Relaxed point defects in ZnN6 (C2)

Each is one defect in a periodic cell, named by the atoms that it adds and removes. Nearby atoms may have rearranged, and its site needn't be the most stable one. Unless it was free, the lattice is the bulk crystal's, which may come from another functional.

One interstitial H atom (HN60Zn10, charge +1), loosely relaxed in r2SCAN:
71
Lattice="-7.872 0 -6.1267 5.482 -8.4521 -0.1797 -8.574 -2.8174 6.6659" pbc="T T T"
N -5.323 -4.489 -5.276
N -4.166 -1.804 -4.161
N -4.283 -7.295 -4.089
N -5.558 -4.589 -4.079
N -2.236 -4.898 -3.256
N -0.139 -7.51 -3.123
N -3.807 -1.913 -3.053
N -7.759 -7.517 -2.995
N -3.882 -7.397 -2.99
N -5.753 -4.657 -2.951
N -7.603 -1.915 -2.959
N -9.438 -4.689 -2.909
N -10.935 -1.905 -2.734
N -2.156 -4.741 -2.136
N -3.391 -1.954 -1.95
N -7.905 -7.422 -1.861
N -3.476 -7.383 -1.887
N -9.106 -4.623 -1.787
N -7.87 -1.844 -1.845
N 2.837 -7.318 -1.014
N -2.126 -4.576 -0.904
N -8.088 -7.29 -0.66
H -1.447 -3.793 -0.67
N -8.176 -1.743 -0.666
Zn 1.769 -5.684 -0.495
N -13.63 -4.51 -0.471
N -0.009 -8.938 -0.282
Zn -3.768 -8.563 -0.331
Zn -4.236 -2.152 -0.199
N 0.024 -7.798 -0.125
Zn -9.261 -5.71 -0.144
N 0.018 -6.603 0.024
Zn -14.622 -2.813 0.028
N -0.078 -3.091 0.079
N -0.021 -1.943 0.064
N 0.04 -0.731 0.061
N -5.525 -9.314 0.165
N -5.266 -5.856 0.15
N -5.392 -4.719 0.174
N -5.576 -3.509 0.211
N -10.988 -8.903 0.35
N -11.001 -7.757 0.344
N -11.011 -6.533 0.343
N -11.023 -3.233 0.314
N -11.019 -2.089 0.331
Zn 3.78 -8.338 0.383
Zn -1.801 -5.899 0.609
Zn -7.253 -8.481 0.67
Zn -7.418 -2.917 0.721
Zn -12.766 -5.703 0.838
N -2.89 -7.475 1.072
N -2.845 -1.528 1.061
N -8.323 -10.125 1.217
N -8.442 -4.556 1.236
N -1.896 -4.637 2.088
N -3.239 -7.552 2.245
N -7.433 -7.393 2.303
N -7.486 -1.8 2.345
N -2.973 -1.729 2.264
N -8.537 -10.245 2.411
N -8.665 -4.704 2.428
N -1.555 -10.288 3.249
N -5.262 -10.407 3.344
N -3.553 -7.631 3.343
N -5.347 -4.714 3.329
N -7.105 -7.448 3.428
N -8.853 -4.831 3.553
N -1.101 -10.212 4.331
N -5.479 -10.281 4.462
N -5.532 -4.628 4.457
N -6.792 -7.379 4.559

One interstitial H atom (HN60Zn10, charge -1), loosely relaxed in r2SCAN:
71
Lattice="-7.872 0 -6.1267 5.482 -8.4521 -0.1797 -8.574 -2.8174 6.6659" pbc="T T T"
N -5.229 -4.553 -5.247
N -4.351 -7.412 -4.232
N -5.587 -4.659 -4.081
N -4.397 -1.761 -4.143
N -0.046 -7.583 -3.138
N -3.985 -7.489 -3.117
N -7.529 -7.582 -2.953
N -1.854 -5.171 -3.012
N -5.913 -4.752 -2.986
N -9.452 -4.685 -3.027
N -7.763 -1.89 -3.004
N -4.11 -1.74 -3.001
N -11.184 -1.922 -2.803
N -2.569 -4.356 -2.354
H -1.387 -5.844 -2.33
N -3.614 -7.46 -2.007
N -9.105 -4.619 -1.9
N -7.931 -1.812 -1.871
N -3.869 -1.587 -1.866
N -7.802 -7.467 -1.845
N 2.89 -7.347 -1.042
N -2.66 -4.393 -1.044
N -8.116 -7.326 -0.672
N -8.138 -1.699 -0.673
Zn 1.791 -5.716 -0.48
N -13.568 -4.542 -0.413
Zn -3.681 -2.925 -0.382
Zn -3.743 -8.482 -0.344
Zn -9.259 -5.676 -0.264
N 0.058 -3.248 0.019
N 0.029 -2.104 0
N 0.003 -0.876 -0.021
N 0.069 -6.508 0.085
Zn -1.774 -5.604 0.136
Zn -14.668 -2.889 0.052
N -5.504 -9.28 0.175
N -0.054 -8.868 0.248
N 0.027 -7.727 0.162
N -5.472 -6.034 0.243
N -5.504 -4.887 0.243
N -5.512 -3.664 0.241
N -10.962 -8.872 0.276
Zn 3.712 -8.545 0.292
N -10.969 -7.729 0.314
N -10.975 -6.503 0.343
N -10.982 -3.199 0.366
N -10.985 -2.054 0.36
Zn -7.262 -8.46 0.695
Zn -7.266 -2.871 0.666
N -2.797 -7.312 0.914
Zn -12.704 -5.724 0.967
N -2.88 -1.696 1.006
N -8.393 -4.529 1.114
N -8.342 -10.127 1.19
N -1.917 -4.646 1.98
N -2.926 -7.392 2.121
N -3.108 -1.818 2.196
N -7.373 -7.404 2.345
N -8.637 -4.644 2.307
N -7.533 -1.845 2.336
N -8.5 -10.28 2.394
N -5.281 -10.318 3.297
N -3.016 -7.43 3.268
N -6.977 -7.476 3.446
N -5.198 -4.762 3.407
N -8.836 -4.719 3.434
N -7.085 -1.894 3.421
N -1.159 -10.294 4.328
N -5.464 -10.259 4.429
N -5.431 -4.663 4.527
N -6.574 -7.437 4.55

One interstitial H atom (HN60Zn10, atomic moments summing to 0.8 μB), loosely relaxed in r2SCAN:
71
Lattice="-7.872 0 -6.1267 5.482 -8.4521 -0.1797 -8.574 -2.8174 6.6659" pbc="T T T"
N -5.272 -4.517 -5.299
N -4.307 -7.409 -4.166
N -4.36 -1.79 -4.164
N -5.534 -4.625 -4.109
N -0.123 -7.525 -3.172
N -3.912 -7.477 -3.063
N -7.719 -7.493 -3.01
N -1.788 -5.081 -2.992
N -5.755 -4.701 -2.986
N -7.697 -1.891 -2.991
N -3.998 -1.803 -3.045
N -9.435 -4.662 -2.902
N -11.154 -1.874 -2.781
H -1.265 -5.946 -2.676
N -2.378 -4.507 -2.081
N -3.509 -7.435 -1.96
N -7.907 -7.436 -1.88
N -7.888 -1.819 -1.862
N -3.652 -1.701 -1.929
N -9.043 -4.617 -1.795
N 2.847 -7.321 -1.016
N -2.643 -4.473 -0.87
N -8.138 -7.343 -0.683
N -8.119 -1.713 -0.667
Zn 1.74 -5.68 -0.514
N -13.601 -4.53 -0.477
Zn -3.717 -8.508 -0.32
Zn -3.73 -2.871 -0.331
Zn -9.228 -5.693 -0.153
N -0.034 -6.476 -0.052
N -0.036 -8.847 0.016
N -0.031 -7.703 -0.016
N -0.023 -3.226 -0.027
Zn -14.706 -2.889 0.011
N -0.02 -2.082 -0.021
N -0.018 -0.855 -0.015
N -5.494 -6.057 0.136
N -5.478 -9.317 0.169
N -5.5 -4.912 0.157
N -5.502 -3.687 0.176
Zn 3.712 -8.496 0.32
N -10.972 -3.236 0.339
N -10.968 -2.092 0.344
N -10.966 -8.873 0.352
N -10.972 -7.728 0.366
N -10.976 -6.502 0.375
Zn -1.796 -5.67 0.456
Zn -7.234 -8.496 0.631
Zn -7.256 -2.888 0.672
Zn -12.732 -5.691 0.875
N -2.861 -7.328 1.007
N -2.879 -1.678 1.019
N -8.321 -10.172 1.163
N -8.356 -4.531 1.182
N -1.951 -4.596 2.118
N -3.074 -7.44 2.205
N -3.097 -1.791 2.216
N -7.419 -7.434 2.286
N -7.449 -1.807 2.308
N -8.527 -10.276 2.357
N -8.608 -4.634 2.374
N -1.559 -10.309 3.228
N -5.283 -10.348 3.331
N -3.251 -7.521 3.336
N -5.28 -4.714 3.33
N -7.026 -7.482 3.392
N -8.821 -4.706 3.499
N -1.15 -10.251 4.328
N -5.487 -10.258 4.457
N -6.637 -7.423 4.499
N -5.485 -4.637 4.456

One interstitial Cu atom (CuN60Zn10, charge +1), loosely relaxed in r2SCAN:
71
Lattice="-7.872 0 -6.1267 5.482 -8.4521 -0.1797 -8.574 -2.8174 6.6659" pbc="T T T"
N -5.107 -4.466 -5.338
Cu -2.511 -6.296 -4.179
N -5.405 -4.542 -4.152
N -4.29 -1.77 -4.162
N -4.147 -7.426 -4.091
N -0.917 -7.451 -3.616
N -2.362 -4.702 -3.099
N -7.853 -1.813 -3.055
N -3.895 -1.821 -3.058
N -7.563 -7.561 -3
N -5.648 -4.593 -3.031
N -4.355 -7.621 -2.928
N -9.225 -4.617 -2.861
N -11.251 -2.028 -2.74
N -3.499 -1.764 -1.952
N -7.764 -7.481 -1.874
N -2.469 -4.604 -1.948
N -7.968 -1.716 -1.919
N -4.582 -7.697 -1.789
N -8.775 -4.553 -1.777
N 2.976 -7.305 -0.93
N -2.598 -4.449 -0.759
N -8.001 -7.372 -0.677
N -8.099 -1.599 -0.709
N -13.539 -4.547 -0.615
Zn 1.857 -5.65 -0.518
Zn -3.775 -2.782 -0.296
Zn -3.74 -8.55 -0.162
Zn -8.998 -5.668 -0.178
Zn -14.699 -2.967 -0.215
N 0.058 -8.828 -0.047
N 0.063 -7.683 -0.044
N 0.071 -6.455 -0.044
N 0.063 -3.252 0.047
N 0.043 -2.108 0.013
N 0.024 -0.88 -0.026
N -10.865 -6.372 0.201
N -5.488 -3.637 0.18
N -10.834 -7.573 0.346
N -5.475 -4.859 0.296
Zn 3.716 -8.594 0.373
N -5.484 -5.995 0.423
N -5.414 -9.431 0.46
N -10.805 -8.717 0.533
N -10.898 -3.344 0.523
Zn -1.639 -5.631 0.555
Zn -7.253 -2.824 0.594
N -10.902 -2.2 0.579
Zn -7.189 -8.572 0.668
Zn -12.643 -5.571 0.808
N -8.233 -10.354 1.044
N -2.814 -7.253 0.992
N -2.862 -1.722 1.093
N -8.242 -4.496 1.197
N -2.029 -10.131 2.012
N -8.842 -10.334 2.085
N -3.028 -7.36 2.196
N -1.807 -4.571 2.185
N -7.649 -7.58 2.316
N -3.136 -1.88 2.277
N -8.458 -4.615 2.392
N -1.643 -10.219 3.117
N -5.072 -4.765 3.228
N -3.204 -7.437 3.325
N -5.097 -10.407 3.434
N -7.148 -7.567 3.383
N -8.642 -4.705 3.522
N -1.252 -10.196 4.224
N -5.347 -4.669 4.336
N -6.664 -7.463 4.445
N -5.33 -10.278 4.548

One interstitial Cu atom (CuN60Zn10, charge +3), loosely relaxed in r2SCAN:
71
Lattice="-7.872 0 -6.1267 5.482 -8.4521 -0.1797 -8.574 -2.8174 6.6659" pbc="T T T"
N -5.386 -4.474 -5.256
N -0.212 -7.724 -4.215
N -4.42 -7.271 -4.216
N -5.683 -4.555 -4.071
N -4.257 -1.821 -4.14
N -0.555 -7.771 -3.124
N -4.138 -7.34 -3.079
N -1.978 -4.814 -3.143
N -7.754 -1.963 -3.084
N -3.764 -1.812 -3.077
N -5.93 -4.601 -2.954
N -7.38 -7.548 -2.915
N -9.302 -4.748 -2.818
N -11.129 -1.942 -2.767
N -2.266 -4.695 -2.041
N -7.862 -1.748 -1.966
N -3.277 -1.688 -2.012
N -3.877 -7.279 -1.935
N -7.529 -7.62 -1.781
N -8.87 -4.783 -1.72
N 2.855 -7.213 -1.036
N -2.596 -4.553 -0.867
N -8.01 -1.523 -0.767
N -7.761 -7.689 -0.582
Zn 1.725 -5.64 -0.481
N -13.62 -4.578 -0.538
Zn -3.744 -8.462 -0.399
Zn -3.338 -2.775 -0.4
N -5.783 -5.585 -0.073
N -0.047 -6.466 0.023
Zn -9.772 -5.089 -0.048
N -5.57 -4.446 -0.02
N -5.301 -3.282 0.012
N -0.103 -3.232 -0.019
Zn -14.771 -2.995 -0.025
N -0.098 -2.086 -0.007
N -0.077 -0.861 -0.007
N 0.026 -7.662 0.142
N -5.357 -9.536 0.219
N -10.832 -8.81 0.303
N 0.141 -8.801 0.27
Zn 3.723 -8.392 0.313
N -10.933 -7.67 0.316
N -11.081 -6.455 0.343
N -10.772 -3.435 0.421
N -10.76 -2.286 0.393
Zn -1.856 -5.693 0.555
Zn -6.621 -1.894 0.555
Zn -7.235 -9.088 0.738
Cu -7.383 -6.297 0.692
Zn -12.853 -5.72 0.89
N -2.96 -7.328 1.018
N -2.764 -1.632 1.064
N -8.401 -10.51 1.288
N -8.294 -4.794 1.364
N -7.364 -7.645 2.153
N -3.283 -7.442 2.2
N -1.802 -4.627 2.207
N -3.028 -1.807 2.243
N -7.386 -1.807 2.318
N -8.537 -4.644 2.555
N -1.504 -10.285 3.245
N -5.289 -10.231 3.306
N -7.147 -7.556 3.318
N -3.567 -7.528 3.305
N -5.332 -4.862 3.271
N -8.747 -4.44 3.663
N -1.152 -10.256 4.362
N -5.488 -10.143 4.431
N -5.522 -4.736 4.396
N -6.932 -7.426 4.451

One interstitial Cu atom (CuN60Zn10, charge -1), loosely relaxed in r2SCAN:
71
Lattice="-7.872 0 -6.1267 5.482 -8.4521 -0.1797 -8.574 -2.8174 6.6659" pbc="T T T"
Zn -3.423 -7.501 -5.977
N -5.792 -4.207 -5.1
N -4.114 -7.392 -4.129
N -4.555 -1.602 -4.03
N -5.812 -4.428 -3.904
N -0.282 -7.223 -3.341
N -6.987 -7.327 -3.237
N -2.271 -4.612 -3.069
N -7.64 -2.07 -3.066
N -3.704 -7.479 -3.038
N -4.162 -1.781 -2.934
N -9.387 -4.826 -2.794
N -5.826 -4.585 -2.764
N -10.939 -1.756 -2.546
N -7.254 -7.505 -2.134
N -3.316 -7.484 -1.926
N -2.481 -4.584 -1.942
N -7.811 -2.014 -1.935
N -3.755 -1.849 -1.837
N -9.034 -4.872 -1.672
N -7.607 -7.645 -0.975
N 2.774 -7.266 -0.945
N -2.734 -4.53 -0.747
N -8.017 -1.911 -0.734
Cu -9.359 -8.317 -0.64
N -13.591 -4.414 -0.527
Zn -3.45 -8.652 -0.37
Zn 1.811 -5.568 -0.371
N -0.052 -8.788 -0.092
N -0.019 -7.643 -0.09
N -0.007 -6.419 -0.079
Zn -9.686 -5.921 -0.08
Zn -3.793 -2.879 -0.142
N -0.327 -2.894 -0.105
N -0.101 -1.774 -0.053
Zn -14.5 -2.755 -0.048
N 0.162 -0.582 0.001
N -10.994 -8.711 0.173
N -5.321 -6.229 0.266
N -5.438 -5.087 0.28
N -5.535 -3.873 0.292
N -5.143 -9.384 0.376
N -11.47 -6.517 0.419
N -11.785 -7.763 0.492
Zn -1.745 -5.666 0.517
N -10.913 -3.28 0.529
N -10.771 -2.144 0.534
Zn -7.396 -3.227 0.577
Zn -6.799 -8.355 0.682
N -2.691 -7.426 1.003
Zn -13.004 -5.552 1.026
N -8.14 -9.99 1.065
N -8.473 -4.82 1.153
N -3.01 -1.797 1.223
N -8.525 -10.035 2.227
N -2.996 -7.556 2.176
N -1.857 -4.689 2.218
N -7.603 -2.058 2.223
N -7.206 -7.394 2.334
N -8.68 -4.836 2.359
N -3.068 -1.814 2.419
N -3.264 -7.654 3.291
N -7.174 -1.916 3.304
N -5.601 -10.386 3.38
N -5.038 -4.832 3.373
N -6.915 -7.416 3.474
N -8.86 -4.84 3.493
N -1.286 -10.117 4.209
N -5.691 -10.233 4.517
N -5.361 -4.625 4.456
N -6.65 -7.319 4.611

One interstitial Cu atom (CuN60Zn10, atomic moments summing to 0.7 μB), loosely relaxed in r2SCAN:
71
Lattice="-7.872 0 -6.1267 5.482 -8.4521 -0.1797 -8.574 -2.8174 6.6659" pbc="T T T"
N -5.221 -4.516 -5.302
Cu -2.635 -6.087 -4.341
N -4.291 -1.858 -4.181
N -4.119 -7.423 -4.102
N -5.493 -4.581 -4.114
N -0.989 -7.338 -3.587
N -7.522 -7.48 -3.05
N -3.904 -1.864 -3.074
N -2.368 -4.757 -3.031
N -5.682 -4.606 -2.98
N -7.829 -1.787 -3.037
N -4.312 -7.597 -2.937
N -9.197 -4.582 -2.858
N -11.196 -1.988 -2.741
N -3.506 -1.773 -1.968
N -7.67 -7.396 -1.912
N -2.492 -4.641 -1.886
N -7.96 -1.7 -1.901
N -4.506 -7.611 -1.785
N -8.728 -4.511 -1.784
N 2.887 -7.364 -0.962
N -7.853 -7.258 -0.716
N -2.628 -4.45 -0.7
N -8.111 -1.592 -0.694
Zn 1.828 -5.678 -0.521
N -13.512 -4.597 -0.498
Zn -3.774 -2.751 -0.297
Zn -3.773 -8.537 -0.184
Zn -9.118 -5.642 -0.197
N 0.024 -8.847 -0.083
N 0.017 -7.701 -0.078
N 0.021 -6.475 -0.081
Zn -14.661 -2.973 -0.12
N -10.587 -7.746 0.015
N 0.028 -3.266 0.017
N 0.027 -2.122 -0.005
N 0.029 -0.895 -0.032
N -10.81 -6.486 0.155
N -5.482 -3.607 0.212
N -5.445 -4.827 0.348
N -5.447 -9.403 0.446
N -10.967 -8.822 0.424
Zn 3.765 -8.545 0.36
N -5.424 -5.961 0.491
N -10.901 -3.318 0.527
Zn -7.242 -8.539 0.636
Zn -1.668 -5.652 0.594
Zn -7.259 -2.813 0.623
N -10.919 -2.174 0.574
Zn -12.491 -5.777 0.826
N -2.821 -7.282 0.995
N -8.268 -10.288 1.098
N -2.85 -1.679 1.083
N -8.251 -4.484 1.182
N -8.896 -10.247 2.132
N -1.976 -10.147 2.069
N -3.097 -7.392 2.188
N -1.802 -4.551 2.195
N -7.605 -7.537 2.309
N -3.102 -1.841 2.27
N -8.457 -4.613 2.377
N -1.546 -10.263 3.157
N -3.335 -7.485 3.303
N -5.123 -4.771 3.32
N -5.101 -10.416 3.418
N -7.126 -7.556 3.383
N -8.631 -4.72 3.508
N -1.106 -10.276 4.245
N -5.363 -4.694 4.44
N -5.372 -10.307 4.526
N -6.659 -7.479 4.457

One interstitial Cu atom (CuN60Zn10, charge +2, atomic moments summing to 0.9 μB), loosely relaxed in r2SCAN:
71
Lattice="-7.872 0 -6.1267 5.482 -8.4521 -0.1797 -8.574 -2.8174 6.6659" pbc="T T T"
N -5.378 -4.465 -5.258
N -4.41 -7.262 -4.212
N -5.657 -4.545 -4.069
N -4.233 -1.822 -4.137
N -0.529 -7.79 -3.134
N -4.129 -7.334 -3.075
N -1.966 -4.807 -3.144
N -7.765 -1.988 -3.089
N -3.736 -1.818 -3.077
N -7.454 -7.562 -2.913
N -5.891 -4.589 -2.949
N -9.315 -4.749 -2.823
N -11.131 -1.934 -2.773
N -2.252 -4.69 -2.04
N -7.872 -1.774 -1.971
N -3.24 -1.697 -2.016
N -3.867 -7.276 -1.932
N -7.588 -7.632 -1.777
N -8.885 -4.779 -1.725
N 2.834 -7.23 -1.026
N -2.58 -4.549 -0.868
N -8.018 -1.55 -0.772
N -7.803 -7.693 -0.576
Zn 1.73 -5.649 -0.456
N -13.617 -4.568 -0.542
Zn -3.734 -8.475 -0.421
Zn -3.335 -2.773 -0.398
N -0.051 -6.477 0.037
N -5.724 -5.602 -0.048
Zn -9.755 -5.075 -0.032
N -5.516 -4.466 0.011
N -0.103 -3.218 -0.016
Zn -14.776 -2.976 -0.049
N -0.091 -2.073 -0.002
N -0.065 -0.848 0.005
N -5.266 -3.294 0.056
N -5.363 -9.527 0.212
N 0.01 -7.675 0.153
N -10.829 -8.797 0.322
N 0.106 -8.816 0.277
Zn 3.735 -8.382 0.329
N -10.926 -7.657 0.324
N -11.073 -6.443 0.337
N -10.773 -3.425 0.407
N -10.768 -2.276 0.386
Zn -1.867 -5.701 0.549
Zn -6.639 -1.951 0.553
Zn -7.234 -9.065 0.744
Cu -7.386 -6.297 0.684
Zn -12.854 -5.709 0.889
N -2.975 -7.327 1.005
N -2.758 -1.623 1.061
N -8.392 -10.502 1.275
N -8.272 -4.753 1.347
N -7.334 -7.636 2.172
N -3.279 -7.457 2.188
N -1.816 -4.633 2.202
N -3.026 -1.799 2.238
N -7.454 -1.796 2.294
N -8.768 -10.549 2.439
N -8.519 -4.608 2.539
N -1.566 -10.282 3.219
N -5.353 -10.25 3.31
N -7.116 -7.565 3.337
N -3.549 -7.558 3.296
N -5.343 -4.852 3.266
N -8.723 -4.407 3.649
N -1.209 -10.25 4.334
N -5.532 -10.16 4.439
N -5.526 -4.727 4.392
N -6.905 -7.446 4.472

One interstitial S atom (N60SZn10, charge -2), loosely relaxed in r2SCAN:
71
Lattice="-7.872 0 -6.1267 5.482 -8.4521 -0.1797 -8.574 -2.8174 6.6659" pbc="T T T"
Zn -3.54 -7.463 -5.862
N -5.959 -4.119 -5.126
N -4.173 -7.338 -4.021
N -5.985 -4.381 -3.939
N -4.643 -1.687 -3.84
N -0.323 -7.344 -3.364
N -7.351 -7.492 -3.332
N -7.704 -1.939 -3.233
N -2.069 -4.646 -2.955
N -3.737 -7.447 -2.941
N -9.519 -4.868 -2.77
N -5.998 -4.565 -2.801
N -4.088 -1.839 -2.817
N -10.773 -1.727 -2.533
N -7.172 -7.494 -2.184
N -7.842 -1.979 -2.095
N -3.33 -7.48 -1.838
N -2.336 -4.613 -1.839
N -3.526 -1.89 -1.788
N -9.195 -4.925 -1.645
N -6.989 -7.398 -1.003
N 2.715 -7.175 -0.875
N -8.015 -1.971 -0.887
N -2.64 -4.559 -0.658
N -13.698 -4.281 -0.461
Zn -3.455 -8.769 -0.351
Zn 1.677 -5.493 -0.401
N -0.03 -8.818 -0.278
S -9.62 -8.281 -0.348
N -0.303 -2.645 -0.3
Zn -14.521 -2.381 -0.265
N -0.095 -1.522 -0.265
N -0.047 -7.676 -0.206
N -0.086 -6.456 -0.132
Zn -3.667 -2.875 -0.076
Zn -9.741 -6.005 -0.035
N -11.162 -8.609 0.348
N -5.433 -3.817 0.302
N -5.134 -9.474 0.433
Zn -7.353 -3.299 0.402
N -5.255 -5.018 0.469
Zn -6.944 -8.497 0.594
N -11.557 -6.382 0.569
N -5.062 -6.134 0.63
Zn -1.814 -5.828 0.628
N -10.722 -2.234 0.637
N -11.92 -7.612 0.669
N -10.865 -3.372 0.678
N -2.669 -7.591 1.077
Zn -13.125 -5.39 1.078
N -8.407 -4.896 1.055
N -7.91 -10.268 1.154
N -2.917 -1.699 1.235
N -7.556 -2.072 1.989
N -8.433 -10.212 2.249
N -3.221 -7.706 2.163
N -1.96 -4.714 2.232
N -7.18 -7.482 2.279
N -8.589 -4.838 2.262
N -2.936 -1.75 2.434
N -6.896 -2.037 2.968
N -3.747 -7.83 3.173
N -6.975 -7.447 3.432
N -8.755 -4.772 3.397
N -5.627 -10.437 3.476
N -5.052 -4.829 3.498
N -6.229 -1.948 3.928
N -5.732 -10.213 4.598
N -6.785 -7.288 4.581
N -5.415 -4.582 4.561
N -8.442 -3.137 6.434

One interstitial S atom (N60SZn10), loosely relaxed in r2SCAN:
71
Lattice="-7.872 0 -6.1267 5.482 -8.4521 -0.1797 -8.574 -2.8174 6.6659" pbc="T T T"
N -5.296 -4.537 -5.225
N -4.332 -7.384 -4.284
N -5.537 -4.691 -4.035
N -4.801 -1.729 -3.97
N -3.993 -7.428 -3.159
N -0.13 -7.463 -3.073
N -1.946 -5.055 -3.004
N -7.818 -1.829 -2.971
N -4.164 -1.802 -2.983
N -7.738 -7.359 -2.912
N -5.737 -4.806 -2.912
N -9.385 -4.568 -2.797
N -11.148 -1.769 -2.813
N -3.655 -7.353 -2.039
N -3.522 -1.796 -2
N -2.237 -4.8 -1.924
N -7.914 -7.274 -1.781
N -7.931 -1.699 -1.837
N -8.93 -4.435 -1.723
N 2.767 -7.367 -1.069
N -2.548 -4.552 -0.767
N -8.125 -7.158 -0.582
N -8.088 -1.536 -0.634
Zn 1.745 -5.69 -0.484
Zn -3.788 -8.373 -0.386
N -13.676 -4.483 -0.431
Zn -3.592 -2.883 -0.35
N -11.241 -7.344 -0.108
N -10.963 -9.672 -0.012
N 0.047 -8.877 0.024
N 0.015 -7.732 0.05
Zn -8.98 -5.394 -0.016
N -11.034 -8.525 0.052
N 0.001 -6.509 0.068
N 0.029 -3.349 0.148
Zn -14.729 -2.798 0.072
N 0.036 -2.202 0.105
N 0.036 -0.986 0.064
N -5.537 -9.149 0.165
Zn 3.769 -8.521 0.224
N -5.499 -5.937 0.233
N -5.457 -4.793 0.199
N -5.396 -3.571 0.153
N -11.024 -3.065 0.264
N -11.022 -1.922 0.304
Zn -1.731 -5.689 0.637
Zn -7.297 -8.397 0.731
Zn -7.019 -2.548 0.704
N -2.897 -7.299 1.012
Zn -13.013 -5.557 1.033
N -2.788 -1.697 0.998
S -10.789 -6.222 1.11
N -8.356 -10.065 1.258
N -8.113 -4.191 1.284
N -1.65 -10.013 2.224
N -3.245 -7.523 2.164
N -3.054 -1.751 2.188
N -1.974 -4.593 2.251
N -7.439 -7.293 2.362
N -8.547 -10.183 2.46
N -8.335 -4.317 2.475
N -3.567 -7.752 3.239
N -5.467 -10.368 3.259
N -1.225 -10.155 3.309
N -5.148 -4.687 3.431
N -7.052 -7.396 3.467
N -8.53 -4.411 3.604
N -5.623 -10.286 4.393
N -0.794 -10.2 4.403
N -5.446 -4.607 4.537
N -6.661 -7.386 4.573

One interstitial S atom (N60SZn10, charge +2), loosely relaxed in r2SCAN:
71
Lattice="-7.872 0 -6.1267 5.482 -8.4521 -0.1797 -8.574 -2.8174 6.6659" pbc="T T T"
N -5.351 -4.461 -5.329
N -4.526 -7.324 -4.192
N -4.198 -1.775 -4.163
N -5.663 -4.555 -4.144
N -0.344 -7.393 -3.244
N -4.169 -7.438 -3.074
N -3.764 -1.971 -3.094
N -5.932 -4.619 -3.033
N -7.716 -1.787 -2.996
N -11.12 -1.963 -2.781
N -9.291 -4.568 -2.687
N -3.813 -7.435 -1.961
N -3.272 -2.103 -2.028
N -8.223 -7.251 -1.862
N -7.909 -1.693 -1.87
N -2.876 -4.936 -1.614
N -8.939 -4.437 -1.578
N 2.887 -7.328 -1.081
N -8.218 -7.226 -0.651
N -8.129 -1.568 -0.673
N 0.075 -8.995 -0.607
N -2.466 -5.08 -0.592
Zn 1.839 -5.78 -0.448
Zn -3.813 -8.465 -0.295
N 0.078 -7.9 -0.259
Zn -4.176 -2.271 -0.305
Zn -9.321 -5.525 0.046
N -0.095 -3.2 0.001
Zn -14.754 -2.891 -0.044
N -0.069 -2.051 0.046
N -5.539 -9.389 0.106
N 0.079 -6.733 0.069
N -5.508 -4.792 0.132
N -5.569 -3.571 0.097
N -0.027 -0.835 0.092
N -5.492 -5.935 0.174
N -11.012 -3.306 0.257
N -11.012 -2.162 0.27
Zn -7.317 -8.63 0.402
Zn 3.713 -8.438 0.361
N -11.035 -6.446 0.385
N -10.954 -8.814 0.515
N -10.987 -7.671 0.451
Zn -7.298 -2.752 0.633
Zn -12.809 -5.647 0.834
N -2.908 -1.62 1.023
N -8.371 -10.205 1.119
N -2.977 -7.483 1.226
Zn -1.415 -6.25 1.297
N -8.398 -4.314 1.329
N -1.664 -10.103 2.09
N -3.1 -1.805 2.221
N -8.664 -10.225 2.301
N -7.399 -7.67 2.254
N -1.757 -4.63 2.309
N -3.401 -7.657 2.369
N -8.526 -7.035 2.499
N -8.626 -4.222 2.517
N -0.371 -7.237 3.112
N -1.364 -10.199 3.219
N -5.313 -10.574 3.283
N -6.724 -7.994 3.331
N -5.561 -4.902 3.259
N -3.757 -7.799 3.447
N -8.806 -4.143 3.652
S -8.707 -6.819 4.075
N -5.491 -10.368 4.393
N -1.048 -10.178 4.353
N -7.311 -7.613 4.432
N -5.686 -4.757 4.391
N -5.863 -4.584 5.589

One interstitial S atom (N60SZn10, charge -1, atomic moments summing to 0.7 μB), loosely relaxed in r2SCAN:
71
Lattice="-7.872 0 -6.1267 5.482 -8.4521 -0.1797 -8.574 -2.8174 6.6659" pbc="T T T"
N -5.315 -4.523 -5.254
N -4.286 -7.305 -4.31
N -5.524 -4.65 -4.06
N -4.706 -1.763 -4.002
N -3.903 -7.351 -3.203
N -0.264 -7.544 -3.113
N -4.094 -1.835 -3.002
N -7.728 -7.293 -2.889
N -5.689 -4.731 -2.925
N -7.691 -1.993 -2.945
N -10.921 -1.613 -2.822
N -1.501 -4.887 -2.69
N -9.474 -4.627 -2.638
N -3.522 -7.295 -2.092
N -3.457 -1.839 -2.013
N -7.859 -1.796 -1.829
N -7.856 -7.239 -1.747
N -2.013 -4.691 -1.684
N -8.995 -4.503 -1.575
N 2.631 -7.331 -1.091
N -11.123 -7.568 -0.773
N -2.553 -4.519 -0.599
N -8.07 -1.566 -0.646
N -11.049 -8.708 -0.502
Zn -3.769 -8.395 -0.513
N -8.019 -7.15 -0.545
Zn 1.645 -5.647 -0.463
N -13.636 -4.498 -0.39
Zn -3.581 -2.813 -0.309
N 0.022 -8.854 0.03
N -5.504 -9.166 0.106
Zn 3.908 -8.343 0.125
N -0.045 -7.711 0.09
N -0.085 -6.491 0.14
Zn -9.083 -5.506 0.141
Zn -14.766 -2.777 0.063
N -5.458 -5.88 0.196
N -5.433 -4.736 0.198
N -5.388 -3.511 0.19
N -11.025 -3.082 0.168
N -11.005 -1.939 0.227
N 0.09 -1.034 0.195
N -0.006 -3.39 0.33
N 0.047 -2.244 0.257
Zn -7.058 -2.563 0.743
Zn -7.25 -8.427 0.756
Zn -1.815 -5.719 0.81
N -2.977 -7.348 0.98
Zn -12.79 -5.616 0.988
N -2.744 -1.558 0.958
N -8.326 -10.075 1.258
N -8.124 -4.198 1.342
S -10.722 -6.39 1.384
N -3.644 -7.547 1.99
N -1.636 -9.983 2.249
N -2.917 -1.611 2.161
N -7.389 -7.264 2.337
N -8.596 -10.215 2.441
N -2.094 -4.652 2.421
N -8.334 -4.264 2.541
N -4.297 -7.786 2.898
N -5.67 -10.421 3.237
N -1.148 -10.15 3.308
N -5.219 -4.669 3.438
N -7.132 -7.351 3.478
N -8.524 -4.308 3.674
N -5.8 -10.282 4.369
N -0.661 -10.235 4.375
N -6.872 -7.313 4.62
N -5.463 -4.608 4.56
N -3.108 -9.854 5.932
